Relaxed point defects in TaSbO5 (Cc)

Each is one defect in a periodic cell, named by the atoms that it adds and removes. Nearby atoms may have rearranged, and its site needn't be the most stable one. Unless it was free, the lattice is the bulk crystal's, which may come from another functional.

Sb in place of one O atom (O49Sb11Ta10, charge -1), loosely relaxed in r2SCAN:
70
Lattice="7.771 2.4049 -5.2497 -6.4577 7.2146 -0.0417 5.1444 7.2146 5.3331" pbc="T T T"
Sb 5.535 3.686 -4.102
Ta 2.81 5.95 -3.862
Sb 1.026 9.178 -3.745
O 4.745 6.813 -3.284
O 4.489 2.021 -3.186
O 8.512 5.028 -2.876
O 2.283 7.399 -2.769
O 5.741 9.209 -2.358
O 5.704 4.444 -2.326
O -0.544 7.038 -2.324
O 9.606 7.573 -1.961
O 3.138 9.945 -1.997
O 3.214 5.144 -1.924
Sb 5.02 6.02 -1.433
Sb -1.535 8.414 -1.415
Sb 4.929 10.722 -1.438
Ta 1.984 3.699 -1.333
O 0.24 4.353 -1.347
O 6.83 6.711 -1.29
Ta 8.576 5.981 -1.166
Ta 1.927 8.493 -1.2
Ta 8.428 10.79 -1.243
O 6.708 11.524 -1.245
O 0.215 9.218 -0.879
O 3.93 12.321 -0.865
O -2.462 5.152 -0.679
O 10.351 9.972 -0.729
O 3.935 2.757 -0.561
O 4.031 7.595 -0.636
O 1.357 2.089 -0.364
O 1.498 6.836 -0.237
O 1.456 11.675 -0.183
O 7.873 9.312 -0.137
O 7.907 14.146 -0.134
O -1.384 2.795 0.244
O 5.106 5.219 0.314
O -1.376 7.561 0.296
O 5.053 10.02 0.335
O 5.259 15.077 0.325
O -3.903 6.869 0.583
O 2.392 14.091 0.579
O 2.448 4.368 0.694
O 2.465 9.219 0.663
O 8.94 11.61 0.676
Sb -2.14 6.011 1.137
Sb 4.31 8.439 1.169
Ta -4.744 8.646 1.243
Sb -2.132 10.919 1.151
O -0.348 5.231 1.318
Sb 4.418 13.166 1.322
Ta 1.353 5.962 1.383
O 6.093 7.67 1.382
Ta 7.847 8.346 1.444
Ta 1.359 10.778 1.427
O -0.394 10.118 1.474
O 6.334 12.342 1.532
O 3.334 6.832 1.931
O -3.001 9.232 1.957
O 3.238 11.524 2.088
O 0.763 7.508 2.379
O 0.81 12.349 2.426
O 7.199 9.91 2.492
O 4.354 9.166 2.939
O -2.06 11.692 2.913
O 1.833 14.753 3.34
O 1.727 9.949 3.36
Sb 3.636 6.075 3.75
Sb 3.595 10.724 3.835
O 5.477 6.786 3.967
Ta 0.729 13.235 4.041

Sb in place of one O atom (O49Sb11Ta10, charge +2, atomic moments summing to 0.7 μB), loosely relaxed in r2SCAN:
70
Lattice="7.771 2.4049 -5.2497 -6.4577 7.2146 -0.0417 5.1444 7.2146 5.3331" pbc="T T T"
Sb 5.621 3.771 -4.079
Ta 2.721 5.894 -3.854
Sb 0.992 8.917 -3.897
Ta 3.04 11.009 -3.864
O 4.644 6.864 -3.263
O 4.519 1.956 -3.228
O 8.473 5.019 -2.791
O 2.181 7.516 -2.76
O -0.664 6.898 -2.511
O 5.788 9.243 -2.387
O 5.675 4.492 -2.287
O 9.562 7.512 -1.99
O 3.108 5.198 -1.935
O 3.223 9.985 -1.925
O 0.397 9.122 -1.617
Sb -1.535 8.358 -1.514
Sb 4.951 6.043 -1.438
Sb 5.051 10.73 -1.371
Ta 1.99 3.637 -1.259
O 0.293 4.376 -1.339
Ta 8.442 6.001 -1.17
O 6.774 6.777 -1.231
Ta 8.536 10.766 -1.232
O 6.813 11.539 -1.231
Ta 2.145 8.464 -1.073
O -2.5 5.207 -0.703
O 10.368 9.924 -0.748
O 3.992 2.747 -0.605
O 4.044 7.637 -0.593
O 4.035 12.349 -0.627
O 1.392 2.057 -0.247
O 1.476 6.901 -0.209
O 7.889 9.257 -0.177
O 1.483 11.671 -0.171
O 7.91 14.197 -0.022
O -1.3 7.563 0.201
O 5.017 14.764 0.204
O -1.403 2.917 0.259
O 5.086 5.262 0.308
O 5.144 9.981 0.385
O -3.914 6.897 0.617
O 2.463 4.388 0.679
O 2.506 9.252 0.74
O 8.932 11.629 0.709
O 2.47 14.015 0.657
Sb -2.151 6.035 1.124
Sb -2.116 10.92 1.099
Sb 4.255 13.165 1.176
O -0.377 5.228 1.307
Sb 4.373 8.44 1.269
O -0.36 10.068 1.284
Ta 1.319 5.945 1.384
O 6.106 12.526 1.377
O 6.123 7.626 1.535
Ta 7.854 8.406 1.454
Ta 1.343 10.784 1.458
O 3.343 6.833 1.934
O -3.019 9.279 2.03
O 3.31 11.641 2.03
O 0.786 7.502 2.378
O 7.237 9.955 2.473
O 0.753 12.315 2.487
O -2.019 11.667 2.867
O 4.402 9.234 3
O 1.796 9.987 3.334
O 1.786 14.756 3.36
Sb 3.57 5.987 3.708
Sb 3.628 10.812 3.834
Ta 0.698 13.266 4.06
O 5.351 6.725 4.257

Sb in place of one O atom (O49Sb11Ta10, charge +4, atomic moments summing to 0.8 μB), loosely relaxed in r2SCAN:
70
Lattice="7.771 2.4049 -5.2497 -6.4577 7.2146 -0.0417 5.1444 7.2146 5.3331" pbc="T T T"
Sb 5.577 3.882 -4.123
Ta 2.705 5.933 -3.861
Ta 3.045 10.968 -3.835
Sb 0.505 8.615 -3.626
O 4.616 6.846 -3.262
O 4.762 1.974 -3.235
O 8.436 4.973 -2.8
O 2.11 7.58 -2.818
O -0.552 7.07 -2.67
O 5.768 9.221 -2.389
O 5.681 4.472 -2.294
O 9.58 7.525 -1.981
O 3.18 9.951 -1.962
O 3.106 5.228 -1.943
O 0.359 9.089 -1.461
O 0.306 4.375 -1.375
Sb 4.953 6.039 -1.433
Sb -1.587 8.401 -1.396
Sb 5.026 10.695 -1.396
Ta 2.01 3.66 -1.255
O 6.769 6.783 -1.257
O 6.78 11.524 -1.28
Ta 8.432 5.999 -1.201
Ta 8.501 10.789 -1.237
Ta 2.151 8.431 -1.014
O -2.474 5.2 -0.699
O 10.422 9.948 -0.656
O 4.022 12.308 -0.696
O 4.008 2.801 -0.602
O 4.041 7.643 -0.598
O 1.474 2.07 -0.203
O 1.483 6.859 -0.223
O 7.937 9.274 -0.158
O 1.482 11.698 -0.162
O 7.912 14.164 -0.073
O -1.308 7.524 0.245
O 5.055 14.691 0.169
O -1.312 2.942 0.267
O 5.109 5.281 0.311
O 5.118 10.002 0.378
O -3.973 6.862 0.64
O 2.515 14.012 0.643
O 2.472 4.416 0.665
O 2.496 9.268 0.734
O 8.905 11.669 0.686
Sb -2.17 5.99 1.133
Sb -2.12 10.963 1.114
Sb 4.252 13.074 1.101
O -0.38 5.218 1.331
Sb 4.375 8.454 1.269
O -0.384 10.075 1.291
Ta 1.309 5.938 1.408
Ta 7.867 8.371 1.446
O 6.104 12.508 1.372
O 6.149 7.657 1.474
Ta 1.309 10.811 1.467
O 3.35 6.861 1.94
O -3.064 9.285 1.963
O 3.303 11.666 2.044
O 0.808 7.508 2.39
O 7.395 9.924 2.501
O 0.749 12.339 2.48
O -2.03 11.67 2.885
O 4.441 9.247 2.999
O 1.814 9.987 3.333
O 1.858 14.751 3.338
Sb 3.6 6.023 3.707
Sb 3.64 10.812 3.823
Ta 0.666 13.265 4.078
O 5.376 6.752 4.181
